Relaxed structures: Ge/Si on Si0.125Ge0.875(001)

Each layer is strained to the substrate's lattice, and an alloy is one quasirandom cell.

Bulk Si, strained in its (001) plane (Si4), relaxed in r2SCAN+rVV10:
{"group": "I4_1/amd", "origin": 2, "cell": {"a": 3.976, "c": 5.286}, "sites": [["Si", "4a", 0, 0.25, 0.875]]}

A superlattice of the two layers (Ge12Si12), relaxed in r2SCAN:
24
Lattice="3.9761 0 0 0 3.9761 0 0 0 32.883" pbc="T T T"
Ge 0 0 0.695
Ge 1.988 0 2.121
Ge 1.988 1.988 3.541
Ge 0 1.988 4.961
Ge 0 0 6.381
Ge 1.988 0 7.802
Ge 1.988 1.988 9.223
Ge 0 1.988 10.645
Ge 0 0 12.067
Ge 1.988 0 13.487
Ge 1.988 1.988 14.907
Ge 0 1.988 16.332
Si 0 0 17.698
Si 1.988 0 19.011
Si 1.988 1.988 20.332
Si 0 1.988 21.653
Si 0 0 22.973
Si 1.988 0 24.294
Si 1.988 1.988 25.615
Si 0 1.988 26.936
Si 0 0 28.256
Si 1.988 0 29.577
Si 1.988 1.988 30.898
Si 0 1.988 32.212
